Relaxed point defects in AgAlSeS (Cc)

Each is one defect in a periodic cell, named by the atoms that it adds and removes. Nearby atoms may have rearranged, and its site needn't be the most stable one. Unless it was free, the lattice is the bulk crystal's, which may come from another functional.

Al in place of one S atom (Ag12Al13S11Se12, charge +1), relaxed in r2SCAN:
48
Lattice="-4.0534 8.3016 5.3069 8.3826 -4.1508 5.3117 8.2906 8.3016 0.0032" pbc="T T T"
Se 4.429 3.04 1.246
Al 0.183 3.197 1.339
Se 8.521 7.083 1.405
Al 2.225 7.304 2.618
Al 6.376 3.176 2.668
Ag 6.211 7.214 2.748
Al 10.536 7.279 2.674
Ag 2.424 2.959 2.917
Al 6.405 11.231 2.887
Se 6.564 1.213 4.003
S 6.15 4.99 3.992
Se 2.316 5.326 3.99
Se 10.679 5.346 4.045
S 1.989 9.124 3.951
S 10.29 9.107 3.999
S 6.146 13.25 3.976
Se 6.374 9.34 4.294
Al 8.752 1.047 5.067
Ag 8.401 -3.264 5.168
Ag 12.436 1.214 5.221
Ag 4.198 1.105 5.306
Al 4.336 5.113 5.326
Ag 8.304 5.247 5.315
Ag -0.057 5.375 5.298
Al 0.208 9.3 5.324
Al 4.326 13.439 5.3
Al 12.665 5.14 5.361
Al 8.479 9.248 5.392
Ag 3.953 9.385 5.49
Se 8.748 11.321 6.532
Se 8.65 2.925 6.595
S 4.133 11.636 6.64
S 4.206 3.289 6.657
S 12.473 3.304 6.667
Se 4.47 7.06 6.685
Se 12.904 7.11 6.672
S 8.402 7.393 6.668
S 0.014 7.498 6.668
Ag 6.417 11.599 7.72
Al 6.512 7.364 7.886
Ag 6.378 3.036 8.002
Ag 2.162 7.234 8.02
Ag 10.595 7.179 7.971
Al 10.647 11.47 7.956
S 6.427 9.34 8.955
Se 6.598 5.41 9.316
Se 10.744 9.5 9.284
S 10.434 13.314 9.304

Al in place of one S atom (Ag12Al13S11Se12, charge +3), loosely relaxed in r2SCAN:
48
Lattice="-4.0534 8.3016 5.3069 8.3826 -4.1508 5.3117 8.2906 8.3016 0.0032" pbc="T T T"
Se 4.396 3.054 1.171
Se 8.491 7.121 1.489
Al 6.278 3.16 2.632
Ag 6.073 6.93 2.632
Al 2.218 7.295 2.682
Al 10.519 7.317 2.737
Ag 2.306 2.908 2.79
Al 5.744 11.332 3.186
Se 6.683 9.334 3.82
Se 6.512 1.138 3.885
Se 2.337 5.27 3.941
S 14.462 5.013 4.048
Se 10.658 5.316 4.041
S 2.102 9.096 4.038
S 6.178 4.908 4.059
S 10.389 9.119 4.111
S 10.373 0.631 4.167
S 6.226 13.247 4.179
Al 8.554 1.849 4.743
Ag 4.429 9.606 5.132
Ag 8.349 -3.289 5.231
Ag 12.68 1.353 5.249
Ag 4.285 1.36 5.326
Al 4.309 5.192 5.304
Al 0.258 9.271 5.307
Al 12.635 5.187 5.373
Ag 8.347 5.267 5.393
Al 8.527 9.327 5.383
Al 4.351 13.491 5.436
Ag 0.188 5.296 5.478
Al 9.598 -1.134 5.831
Se 4.461 7.243 6.544
Se 12.806 7.251 6.587
S 4.079 3.431 6.706
S 12.401 3.365 6.672
S -0.028 7.51 6.681
S 8.347 7.475 6.664
S 4.146 11.596 6.712
Se 8.517 2.959 6.778
Se 8.527 11.267 6.76
Ag 2.173 7.042 7.846
Al 6.454 7.267 7.811
Ag 6.102 2.816 8.011
Ag 10.507 7.067 7.964
Al 10.556 11.466 8.036
Ag 6.231 11.271 8.15
Se 6.631 5.331 9.244
Se 10.858 9.437 9.258

Al in place of one S atom (Ag12Al13S11Se12, charge +5), loosely relaxed in r2SCAN:
48
Lattice="-4.0534 8.3016 5.3069 8.3826 -4.1508 5.3117 8.2906 8.3016 0.0032" pbc="T T T"
Se 8.452 7.127 1.34
Se 4.373 3.032 1.367
Al 6.383 3.07 2.627
Ag 6.049 6.785 2.561
Al 10.46 7.303 2.598
Al 2.271 7.454 2.609
Ag 2.295 3.086 3.005
Al 5.492 11.157 3.032
Se 6.649 9.265 3.643
Al 0.161 4.949 3.668
Se 10.634 5.274 3.844
S 10.244 9.166 3.893
S 6.162 13.144 3.914
Se 6.548 1.089 3.977
Se 2.575 5.413 3.968
S 2.085 9.168 4.012
S 6.294 4.829 4.08
Al 8.654 1.438 4.857
Ag 8.387 5.714 5.044
Ag 4.454 9.532 5.009
Ag 4.107 1.304 5.112
Al 12.596 5.153 5.199
Al 8.449 9.338 5.249
Al 0.22 9.403 5.279
Ag 12.863 1.19 5.432
Al 4.309 13.434 5.444
Al 4.563 5.123 5.478
Ag 0.783 5.431 6.088
Se 12.717 7.228 6.364
Se 4.515 7.242 6.549
S 4.098 3.273 6.628
S 12.396 3.374 6.563
S 8.346 7.589 6.644
Se 8.522 11.3 6.624
S 4.174 11.513 6.605
S -0.017 7.624 6.66
Se 8.518 2.428 7.07
Ag 10.515 7.052 7.843
Ag 2.233 7.149 7.885
Al 6.486 7.387 7.887
Al 10.564 11.382 7.972
Ag 6.062 3.114 8.138
Ag 6.186 11.162 8.096
Se 6.69 5.417 9.201
Se 10.887 9.354 9.192
S 10.382 13.277 9.193
S 6.531 9.093 9.418
Ag 4.39 4.775 10.09

Al in place of one S atom (Ag12Al13S11Se12, charge -1), relaxed in r2SCAN:
48
Lattice="-4.0534 8.3016 5.3069 8.3826 -4.1508 5.3117 8.2906 8.3016 0.0032" pbc="T T T"
Ag 0.514 1.097 0.358
Se 4.401 3.053 1.158
Se 8.468 7.073 1.57
Ag 2.098 2.322 2.285
Al 6.297 3.199 2.595
Al 2.198 7.259 2.587
Al 10.54 7.308 2.746
Ag 6.121 7.306 2.867
Al 6.373 11.505 2.896
Se 2.346 5.161 3.75
Se 6.485 1.216 3.849
S 6.142 4.985 3.984
Se 10.811 5.295 3.989
S 2.046 9.038 3.993
S 14.67 5.005 4.198
S 10.467 9.007 4.234
S 6.118 13.386 4.173
Se 6.466 9.51 4.263
Al 8.557 1.083 5.106
Ag 12.375 1.243 5.157
Al 4.264 5.104 5.234
Ag 0.16 5.41 5.227
Ag 8.412 5.433 5.195
Al 0.181 9.306 5.243
Al 12.746 5.171 5.404
Al 8.547 9.335 5.391
Ag 4.07 9.402 5.446
Al 4.275 13.509 5.418
Ag 4.426 1.101 5.498
Se 8.678 3.106 6.459
Se 4.404 7.045 6.627
Se 8.768 11.386 6.614
Al 8.399 -0.804 6.68
S 4.162 3.347 6.661
S 12.473 3.301 6.662
S -0.021 7.525 6.653
S 8.32 7.482 6.657
S 4.113 11.637 6.653
Se 12.759 7.088 6.815
Ag 6.407 2.804 7.79
Ag 6.39 11.478 7.759
Al 6.438 7.299 7.889
Ag 2.103 7.071 8.038
Ag 10.405 7.095 8.025
Al 10.673 11.538 8.056
S 6.297 9.253 8.996
Se 6.701 5.233 9.063
Se 10.747 9.507 9.3

Al in place of one S atom (Ag12Al13S11Se12, charge -3), loosely relaxed in r2SCAN:
48
Lattice="-4.0534 8.3016 5.3069 8.3826 -4.1508 5.3117 8.2906 8.3016 0.0032" pbc="T T T"
Se 8.523 7.258 1.254
Se 4.407 2.961 1.439
Al 0.549 3.89 2.312
Ag 2.039 1.981 2.478
Al 6.528 11.333 2.487
Al 10.504 7.169 2.592
Al 6.384 3.164 2.749
Ag 6.288 7.156 2.67
Al 2.233 7.455 2.664
Se 10.709 5.115 3.793
S 5.797 13.224 3.93
Se 6.627 1.2 4.037
Se 2.533 5.477 3.954
S 6.246 5.011 4.061
S 2.066 9.233 4.075
Se 6.428 9.405 4.075
S 10.491 8.631 4.318
Ag -0.093 5.362 4.685
Al 12.626 5.146 5.246
Al 8.506 9.295 5.218
Ag 8.536 5.485 5.303
Al 0.193 9.323 5.344
Al 4.138 13.547 5.335
Al 4.409 5.216 5.369
Al 8.659 0.851 5.458
Ag 12.308 1.109 5.452
Ag 4.419 1.179 5.485
Ag 4.205 9.448 5.509
Ag 8.344 -2.022 5.827
Se 8.791 11.403 6.337
S -0.006 7.381 6.536
Se 8.696 3.214 6.573
S 4.212 3.386 6.714
S 12.457 3.375 6.657
Se 12.71 7.047 6.667
S 8.273 7.555 6.69
S 4.084 11.717 6.679
Se 4.472 7.12 6.791
Ag 6.469 11.216 7.55
Al 10.582 11.53 7.934
Ag 10.439 7.221 7.997
Ag 6.568 2.941 8.132
Ag 2.047 7.217 8.062
Al 6.488 7.358 8.051
S 6.304 9.292 9.161
Se 10.525 9.564 9.311
S 10.461 13.301 9.333
Se 6.588 5.367 9.357

Al in place of one S atom (Ag12Al13S11Se12, charge +2, atomic moments summing to 0.5 μB), loosely relaxed in r2SCAN:
48
Lattice="-4.0534 8.3016 5.3069 8.3826 -4.1508 5.3117 8.2906 8.3016 0.0032" pbc="T T T"
Se 4.352 2.996 1.223
Se 8.507 7.106 1.508
Al 6.277 3.107 2.623
Ag 6.047 6.919 2.606
Al 2.188 7.308 2.664
Ag 2.188 2.944 2.799
Al 10.542 7.396 2.755
Al 5.741 11.31 3.245
Se 6.738 9.316 3.809
Se 6.635 1.167 3.934
S 6.189 4.894 4.03
Se 2.348 5.297 3.963
S 2.1 9.103 4.032
S 14.482 5.05 4.053
Se 10.676 5.457 4.109
S 10.417 9.168 4.167
S 6.211 13.257 4.171
S 10.393 0.416 4.281
Al 8.788 2.105 4.494
Ag 4.475 9.515 5.106
Ag 4.403 1.33 5.336
Ag 12.658 1.279 5.275
Al 4.331 5.184 5.295
Al 0.237 9.245 5.294
Ag 8.294 -3.191 5.404
Ag 8.343 5.079 5.442
Al 12.659 5.203 5.381
Al 8.538 9.295 5.428
Al 4.31 13.533 5.377
Ag 0.172 5.253 5.488
Al 9.552 -1.084 5.829
S 4.016 11.597 6.508
S 12.383 3.355 6.641
Se 4.504 7.209 6.57
Se 12.814 7.239 6.643
S 8.333 7.393 6.635
S 4.056 3.424 6.683
S -0.006 7.489 6.69
Se 8.55 2.768 6.779
Se 8.467 11.24 6.808
Ag 6.124 2.796 7.93
Ag 2.21 7.151 7.907
Al 6.49 7.176 7.878
Ag 10.471 7.099 7.968
Al 10.528 11.521 8.014
Ag 6.067 11.653 7.97
Se 6.609 5.195 9.248
Se 10.817 9.497 9.222

Al in place of one S atom (Ag12Al13S11Se12, charge +4, atomic moments summing to 0.5 μB), loosely relaxed in r2SCAN:
48
Lattice="-4.0534 8.3016 5.3069 8.3826 -4.1508 5.3117 8.2906 8.3016 0.0032" pbc="T T T"
Se 4.368 3.034 1.078
Se 8.481 7.128 1.495
Ag 6.059 6.984 2.636
Al 2.188 7.283 2.648
Al 6.255 3.184 2.665
Al 10.497 7.299 2.75
Ag 2.306 2.893 2.906
Al 5.778 11.353 3.194
Se 6.725 9.35 3.819
Se 6.44 1.13 3.854
Se 2.292 5.273 3.936
S 6.139 4.939 4.045
S 2.109 9.087 4.001
S 14.509 5.015 4.121
Se 10.656 5.334 4.081
S 10.389 9.093 4.149
S 10.323 0.613 4.193
S 6.239 13.248 4.23
Al 8.47 1.77 4.792
Ag 12.686 1.469 5.137
Ag 4.461 9.583 5.107
Al 4.277 5.209 5.292
Ag 8.312 5.321 5.334
Al 0.306 9.171 5.287
Ag 8.376 -3.126 5.399
Ag 4.256 1.375 5.386
Al 12.646 5.2 5.388
Al 8.531 9.333 5.426
Al 4.331 13.501 5.438
Ag 0.198 5.262 5.542
Al 10.288 -1.226 5.69
Se 4.416 7.262 6.53
Se 12.838 7.266 6.595
S 12.385 3.366 6.67
S 4.057 3.472 6.718
S -0.034 7.488 6.705
S 8.33 7.466 6.689
S 4.06 11.577 6.667
Se 8.473 2.998 6.755
Se 8.516 11.252 6.831
Ag 6.051 2.577 7.821
Al 6.41 7.278 7.766
Ag 2.147 6.971 7.868
Ag 10.518 7.072 7.938
Ag 6.141 11.402 8.067
Al 10.562 11.484 8.079
Se 10.866 9.419 9.234
Se 6.6 5.324 9.262

Al in place of one S atom (Ag12Al13S11Se12, charge -2, atomic moments summing to 0.4 μB), relaxed in r2SCAN:
48
Lattice="-4.0534 8.3016 5.3069 8.3826 -4.1508 5.3117 8.2906 8.3016 0.0032" pbc="T T T"
Ag 0.467 1.14 0.3
Se 4.394 3.037 1.222
Se 8.474 7.085 1.503
Ag 2.073 2.295 2.383
Al 6.31 3.201 2.619
Al 2.198 7.29 2.616
Al 10.526 7.307 2.714
Ag 6.143 7.282 2.811
Al 6.4 11.447 2.782
Se 2.391 5.226 3.804
Se 6.547 1.243 3.891
Se 10.778 5.275 3.942
S 6.154 5.002 3.994
S 2.057 9.066 4.03
S 14.592 4.977 4.137
S 6.085 13.321 4.12
Se 6.441 9.476 4.222
S 10.489 8.933 4.274
Al 8.621 1.06 5.199
Ag 12.399 1.21 5.228
Ag 0.117 5.43 5.151
Ag 8.414 5.469 5.192
Al 4.286 5.154 5.27
Al 0.18 9.315 5.271
Al 8.529 9.326 5.335
Al 12.705 5.175 5.372
Al 4.27 13.5 5.386
Ag 4.483 1.112 5.518
Ag 4.09 9.384 5.486
Se 8.692 3.158 6.47
Se 8.762 11.387 6.53
S -0.016 7.507 6.646
S 4.108 11.644 6.648
Al 8.464 -0.824 6.702
S 12.455 3.322 6.659
S 4.159 3.364 6.668
Se 4.413 7.058 6.705
S 8.29 7.507 6.66
Se 12.699 7.076 6.802
Ag 6.407 11.455 7.709
Ag 6.419 2.759 7.777
Ag 10.367 7.092 8.023
Al 6.447 7.317 7.954
Al 10.629 11.522 8.015
Ag 2.084 7.121 8.086
S 6.336 9.285 9.031
Se 6.734 5.222 9.064
Se 10.726 9.501 9.286

Al in place of one Se atom (Ag12Al13S12Se11, charge +3), loosely relaxed in r2SCAN:
48
Lattice="-4.0534 8.3016 5.3069 8.3826 -4.1508 5.3117 8.2906 8.3016 0.0032" pbc="T T T"
Se 4.365 2.968 1.338
Se 8.523 7.179 1.38
Al 6.357 3.149 2.634
Ag 6.204 7.281 2.639
Al 10.563 7.294 2.643
Al 2.25 7.363 2.615
Ag 2.049 3.073 2.668
Se 6.576 1.161 3.936
S 6.223 5.01 3.944
Se 10.754 5.303 3.912
Se 2.443 5.378 3.928
S 1.978 9.251 3.868
S 10.449 9.163 3.969
S 6.245 13.207 4.169
Al 6.235 8.262 4.921
Ag 4.135 9.71 5.069
Ag 8.477 5.128 5.169
Al 12.714 5.147 5.248
Al 8.549 1.013 5.279
Al 4.389 5.098 5.26
Ag 0.224 5.324 5.285
Al 0.196 9.323 5.288
Ag 8.47 -2.979 5.36
Ag 4.385 1.098 5.413
Ag 12.546 1.142 5.428
Al 4.314 13.49 5.35
Al 9.277 9.221 5.816
S 8.045 7.428 6.413
S 8.267 -0.802 6.645
Se 8.638 2.963 6.639
S 12.476 3.361 6.608
Se 4.545 7.191 6.551
S -0.006 7.478 6.571
S 4.171 11.639 6.638
S 4.203 3.342 6.655
Se 12.643 7.062 6.732
Se 8.683 11.293 6.678
Al 14.619 7.873 7.634
Ag 6.35 2.804 7.939
Ag 2.098 7.209 7.901
Ag 10.224 7.375 7.904
Ag 6.3 11.269 7.943
Al 10.673 11.579 8.005
Al 6.399 7.266 8.114
Se 6.618 5.223 9.223
S 6.359 9.134 9.326
Se 10.755 9.547 9.276
S 10.536 13.403 9.311

Al in place of one Se atom (Ag12Al13S12Se11, charge -1), relaxed in r2SCAN:
48
Lattice="-4.0534 8.3016 5.3069 8.3826 -4.1508 5.3117 8.2906 8.3016 0.0032" pbc="T T T"
Se 4.416 2.971 1.309
Se 8.397 7.099 1.59
Al 6.45 3.139 2.557
Al 2.19 7.282 2.604
Ag 2.067 2.94 2.653
Al 10.515 7.32 2.707
Al 6.397 11.59 2.69
Ag 5.734 7.328 3.132
Se 6.606 1.149 3.84
Se 2.417 5.308 3.942
S 6.226 4.928 3.958
Se 10.685 5.298 3.954
S 1.936 9.059 3.982
S 10.497 9.117 4.05
Al 6.631 9.501 4.005
S 6.178 13.488 4.006
S 14.536 4.999 4.091
Ag 4.32 9.035 4.824
Al 8.55 1.042 5.221
Ag 12.516 1.102 5.237
Ag 4.396 1.261 5.262
Al 4.396 5.138 5.297
Ag 0.097 5.201 5.295
Al 12.641 5.184 5.325
Ag 8.351 5.411 5.309
Al 0.151 9.269 5.336
Al 8.637 9.169 5.402
Al 4.378 13.519 5.37
Ag 8.307 -3.031 5.637
S 4.177 11.521 6.446
S 12.356 3.292 6.537
Se 12.822 7.23 6.537
S 8.335 -0.685 6.625
Se 8.609 3.013 6.566
S -0.037 7.427 6.626
S 4.177 3.346 6.655
Se 4.51 7.056 6.721
Se 8.741 11.248 6.68
S 8.484 7.386 6.865
Ag 6.321 11.363 7.796
Ag 2.115 7.069 7.943
Ag 6.353 3.181 7.958
Al 6.532 7.288 7.994
Al 10.658 11.508 8.028
Ag 10.748 7.109 8.105
S 6.317 9.193 9.205
Se 10.812 9.513 9.319
Se 6.511 5.37 9.425

Al in place of one Se atom (Ag12Al13S12Se11, charge -3), loosely relaxed in r2SCAN:
48
Lattice="-4.0534 8.3016 5.3069 8.3826 -4.1508 5.3117 8.2906 8.3016 0.0032" pbc="T T T"
Se 8.898 7.075 1.118
Se 4.411 2.987 1.269
Ag 7.012 9.04 1.305
Ag 2.02 2.95 2.549
Al 6.364 3.13 2.624
Al 2.187 7.301 2.632
Al 10.689 7.292 2.644
Al 6.465 11.338 2.6
Ag 7.197 7.011 3.244
Al 6.183 9.197 3.794
Se 6.558 1.132 3.874
Se 2.393 5.301 3.94
S 10.39 9.111 3.925
S 6.245 13.295 3.856
Se 10.721 5.318 3.975
S 1.894 9.085 3.976
S 6.193 4.839 4.066
S 14.519 4.928 4.136
Ag 4.146 9.896 4.906
Al 8.328 9.186 5.056
Al 8.539 1.068 5.232
Ag 4.233 1.357 5.189
Al 4.483 13.38 5.237
Ag 12.491 1.218 5.295
Ag 0.037 5.241 5.307
Al 4.348 5.189 5.334
Al 0.1 9.267 5.291
Al 12.661 5.212 5.423
Ag 8.421 5.432 5.378
S 8.359 -0.713 6.502
Se 12.77 7.342 6.478
Se 8.596 3.04 6.594
S 12.361 3.34 6.648
Se 4.579 7.185 6.577
Se 8.747 11.22 6.552
S 4.168 3.386 6.697
S 0.193 7.453 6.661
S 4.175 11.679 6.698
S 8.43 7.515 6.803
Ag 6.468 11.362 7.835
Ag 2.393 6.995 8.009
Ag 10.67 7.128 8.025
Al 6.531 7.28 7.978
Al 10.6 11.474 8.005
Ag 6.35 3.144 8.065
S 6.308 9.202 9.208
Se 10.814 9.486 9.338
Se 6.426 5.401 9.458

Al in place of one Se atom (Ag12Al13S12Se11, charge +2, atomic moments summing to 0.5 μB), loosely relaxed in r2SCAN:
48
Lattice="-4.0534 8.3016 5.3069 8.3826 -4.1508 5.3117 8.2906 8.3016 0.0032" pbc="T T T"
Se 4.361 2.934 1.337
Se 8.513 7.27 1.543
Al 6.382 3.108 2.586
Ag 6.095 7.031 2.595
Al 2.215 7.357 2.618
Ag 2.05 2.955 2.757
Al 10.597 7.365 2.75
S 1.918 9.252 3.833
Se 6.603 1.126 3.926
Se 2.418 5.345 3.894
S 6.219 4.896 3.981
S 14.575 5.113 4.046
Se 10.759 5.326 3.961
S 10.621 9.15 4.132
S 6.291 13.343 4.207
Ag 4.214 10.171 4.506
Al 5.796 8.291 4.836
Al 8.627 1.002 5.205
Ag 12.476 1.059 5.343
Al 4.349 5.019 5.255
Al 12.715 5.143 5.302
Ag 8.486 5.292 5.27
Al 0.163 9.303 5.266
Ag 8.462 -2.946 5.369
Ag 0.289 5.227 5.397
Al 4.396 13.609 5.463
Ag 4.556 0.903 5.597
S 7.661 7.581 6.07
Al 9.489 8.982 6.094
Se 8.653 2.982 6.548
S 8.335 -0.722 6.645
S 12.408 3.304 6.575
Se 4.364 7.057 6.566
S -0.052 7.466 6.558
S 4.197 11.639 6.583
S 4.161 3.262 6.661
Se 8.735 11.188 6.686
Se 12.847 6.907 6.977
Al 6.403 -0.056 7.504
Ag 6.38 2.828 7.856
Ag 2.019 7.185 7.905
Al 6.351 7.219 7.938
Ag 6.361 11.321 7.896
Ag 10.381 7.457 7.995
Al 10.644 11.572 8.054
Se 6.586 5.234 9.195
S 6.366 9.099 9.18
Se 10.813 9.641 9.462

Al in place of one Se atom (Ag12Al13S12Se11, charge -2, atomic moments summing to 0.4 μB), relaxed in r2SCAN:
48
Lattice="-4.0534 8.3016 5.3069 8.3826 -4.1508 5.3117 8.2906 8.3016 0.0032" pbc="T T T"
Se 8.896 7.108 1.071
Se 4.393 2.991 1.289
Ag 7.025 9.061 1.288
Al 6.284 11.38 2.45
Ag 1.988 2.957 2.56
Al 6.36 3.158 2.623
Al 2.216 7.305 2.648
Al 10.68 7.281 2.624
Ag 7.299 7.044 3.245
Al 6.295 9.264 3.812
S 6.208 13.243 3.84
Se 6.558 1.163 3.885
Se 2.391 5.295 3.944
Se 10.683 5.283 3.928
S 10.357 9.09 3.929
S 6.186 4.908 4.028
S 1.968 9.075 4.03
S 14.494 4.939 4.101
Ag 4.218 9.929 4.919
Ag 4.21 1.447 5.131
Al 8.398 9.036 5.2
Al 4.449 13.394 5.226
Al 8.531 1.055 5.252
Ag 0.02 5.238 5.279
Al 4.349 5.21 5.334
Al 0.133 9.269 5.308
Ag 12.484 1.256 5.358
Al 12.619 5.194 5.365
Ag 8.409 5.365 5.354
Se 12.664 7.355 6.386
S 8.296 -0.739 6.513
Se 4.609 7.235 6.543
Se 8.73 11.175 6.519
Se 8.619 3.022 6.621
S 4.182 3.412 6.707
S 12.436 3.39 6.718
S 0.194 7.435 6.662
S 4.178 11.708 6.705
S 8.451 7.412 6.855
Ag 6.464 11.302 7.831
Ag 2.413 7.033 7.983
Al 6.519 7.264 8.014
Al 10.592 11.468 7.978
Ag 6.369 3.115 8.089
Ag 10.698 7.116 8.105
S 6.32 9.181 9.25
Se 10.78 9.497 9.336
Se 6.452 5.377 9.47

Al in place of one Ag atom (Ag11Al13S12Se12, charge +2), loosely relaxed in r2SCAN:
48
Lattice="-4.0534 8.3016 5.3069 8.3826 -4.1508 5.3117 8.2906 8.3016 0.0032" pbc="T T T"
Se 4.399 2.996 1.306
Se 8.569 7.282 1.276
Ag 2.081 2.979 2.622
Al 6.39 3.185 2.64
Ag 6.212 7.152 2.666
Al 2.219 7.275 2.653
Al 10.59 7.37 2.742
Al 6.357 11.384 2.71
Se 6.525 1.165 3.933
Se 2.395 5.277 3.935
S 6.237 4.997 3.99
Se 10.753 5.326 3.955
S 1.957 9.104 3.983
Se 6.532 9.436 4.035
S 6.27 13.258 3.991
S 14.714 4.988 4.145
S 10.34 9.171 4.058
Al 8.498 0.948 5.237
Al 4.39 13.46 5.236
Al 8.427 -3.083 5.33
Ag 4.247 1.206 5.312
Ag 12.534 1.18 5.319
Al 4.376 5.163 5.27
Ag 0.138 5.296 5.332
Ag 8.422 5.256 5.315
Ag 4.146 9.554 5.285
Al 12.674 5.183 5.386
Al 0.199 9.28 5.381
Al 8.509 9.292 5.399
S 8.287 -1.074 6.513
Se 8.63 2.886 6.623
S 4.219 3.362 6.647
Se 4.463 7.173 6.568
S 12.453 3.339 6.657
Se 12.795 7.175 6.655
S 8.3 7.424 6.686
S 0.032 7.454 6.684
Se 8.674 11.304 6.704
S 4.193 11.715 6.655
Al 6.41 7.342 7.911
Ag 6.351 2.956 7.952
Ag 2.222 7.125 7.98
Ag 10.481 7.128 7.992
Ag 6.324 11.267 7.972
Al 10.7 11.444 7.952
S 6.309 9.103 9.309
Se 10.789 9.479 9.272
Se 6.443 5.315 9.357

Al in place of one Ag atom (Ag11Al13S12Se12, charge +1, atomic moments summing to 0.5 μB), loosely relaxed in r2SCAN:
48
Lattice="-4.0534 8.3016 5.3069 8.3826 -4.1508 5.3117 8.2906 8.3016 0.0032" pbc="T T T"
Se 4.386 2.993 1.304
Se 8.619 7.038 1.288
Ag 2.06 2.971 2.618
Al 6.373 3.157 2.633
Ag 6.287 7.145 2.625
Al 2.234 7.305 2.658
Al 10.582 7.292 2.704
Al 6.393 11.445 2.654
Se 2.398 5.296 3.934
Se 6.517 1.176 3.951
S 6.22 4.984 3.97
Se 10.749 5.299 3.988
S 1.98 9.121 3.996
S 10.332 9.126 4.004
Se 6.548 9.459 3.962
S 6.249 13.261 3.982
Al 8.495 1.103 5.269
Ag 4.214 1.176 5.304
Ag 12.527 1.183 5.312
Al 4.374 5.141 5.275
Ag 0.124 5.307 5.315
Ag 8.387 5.353 5.29
Al 8.502 9.294 5.344
Ag 4.197 9.439 5.26
Al 4.391 13.341 5.263
Al 12.708 5.148 5.356
Al 0.18 9.285 5.354
Al 8.378 -3.06 5.583
S 8.305 -0.772 6.57
Se 8.634 3.045 6.634
S 4.204 3.335 6.643
Se 4.482 7.131 6.601
Se 12.802 7.148 6.633
S 4.172 11.574 6.641
S 12.475 3.331 6.674
S 0.05 7.46 6.677
S 8.286 7.472 6.691
Se 8.68 11.294 6.652
Ag 6.345 2.999 7.99
Ag 2.227 7.116 8.006
Ag 10.48 7.125 7.968
Al 6.42 7.34 7.967
Ag 6.344 11.303 7.951
Al 10.677 11.429 7.959
S 6.294 9.153 9.31
Se 10.788 9.449 9.277
Se 6.44 5.335 9.396
S 10.613 13.255 9.404

One Ag vacancy (Ag23Al24S24Se24, charge -1), relaxed in r2SCAN:
95
Lattice="0.1839 -8.3016 10.6171 0.1839 8.3016 10.6171 -12.5279 0 -5.3133" pbc="T T T"
Al -10.32 -0.992 -2.711
S -10.466 0.812 -1.323
Ag -12.432 -2.995 0.012
Al -12.309 0.995 -0.029
Al -3.97 0.993 -0.02
Ag -8.299 1.164 -0.017
Se -8.009 -1.165 1.311
Se -12.154 2.981 1.293
S -8.354 3.332 1.336
S -4.189 -0.812 1.357
Ag -1.921 -1.167 2.571
Al -6.03 -0.994 2.65
Ag -6.172 2.983 2.649
Al -10.191 -5.176 2.722
Ag -10.323 -1.171 2.654
Al -10.194 3.17 2.651
Se -1.753 1.168 3.949
S -10.379 -3.308 4.008
S -2.079 -3.306 3.99
Se -5.891 -2.979 3.976
S -6.234 0.818 4.005
Se -10.033 1.172 3.956
S -10.386 4.985 3.984
Al -12.214 -3.189 5.345
Al -3.912 -3.15 5.313
Ag -8.201 -2.993 5.328
Al -8.072 1 5.314
Ag -12.336 1.178 5.313
Ag -4.039 1.177 5.297
Al -12.212 5.192 5.331
Al -3.913 5.156 5.311
Ag -8.215 5.34 5.301
Se -12.031 7.245 6.479
Se -7.917 -5.319 6.642
Se -12.065 -1.158 6.621
Se -3.769 -1.155 6.62
S 0.03 -0.811 6.649
Se -7.923 2.996 6.619
S -4.088 -4.955 6.673
S -8.262 -0.812 6.662
S -4.118 3.335 6.655
S -8.242 7.489 6.662
Ag -10.303 -5.329 7.909
Ag -1.928 -5.39 8.034
Al -5.944 -5.143 7.966
Ag -6.074 -1.166 7.968
Al -10.105 -0.99 7.976
Al -1.798 -0.999 7.974
Ag -10.233 2.991 7.975
Ag -1.929 2.98 7.964
Al -5.953 3.163 7.969
Ag -6.073 7.134 7.976
Se -5.787 -7.128 9.281
S -6.132 -3.324 9.32
Se -9.944 -2.993 9.264
Se -1.643 -2.988 9.272
S -10.282 0.827 9.322
S -1.993 0.824 9.316
Se -5.804 1.17 9.283
S -6.144 4.967 9.328
Se -9.956 5.33 9.26
Se -1.649 5.307 9.266
S -1.912 -7.505 9.398
Al -7.981 -3.142 10.622
Ag -3.939 -2.991 10.63
Al -12.119 1.005 10.647
Al -3.83 1.002 10.629
Ag -8.108 1.172 10.649
Al -8 5.141 10.625
Ag -3.947 5.335 10.62
Se -3.688 -5.324 11.938
S 0.103 -5.047 11.876
Se -3.679 2.992 11.94
Se -7.851 -1.164 11.962
S -4.02 -0.816 11.968
Se -11.969 2.993 11.95
S -8.181 3.332 11.985
S 0.126 3.344 11.963
Al -1.674 -5.143 13.227
Ag -1.84 -1.16 13.293
Al -5.864 -0.985 13.28
Ag -5.997 2.984 13.284
Al -1.701 3.166 13.283
Ag -10.147 -1.036 13.389
S -1.899 -3.34 14.612
Se -5.708 -2.98 14.587
S -6.05 0.822 14.63
Se -1.557 1.179 14.599
Se -9.968 1.225 14.748
Ag 0.272 -2.967 15.932
Al -7.924 1.003 15.909
Ag -3.867 1.18 15.947
Se -3.58 -1.162 17.248
S 0.216 -0.821 17.283
Al -1.619 -0.958 18.629
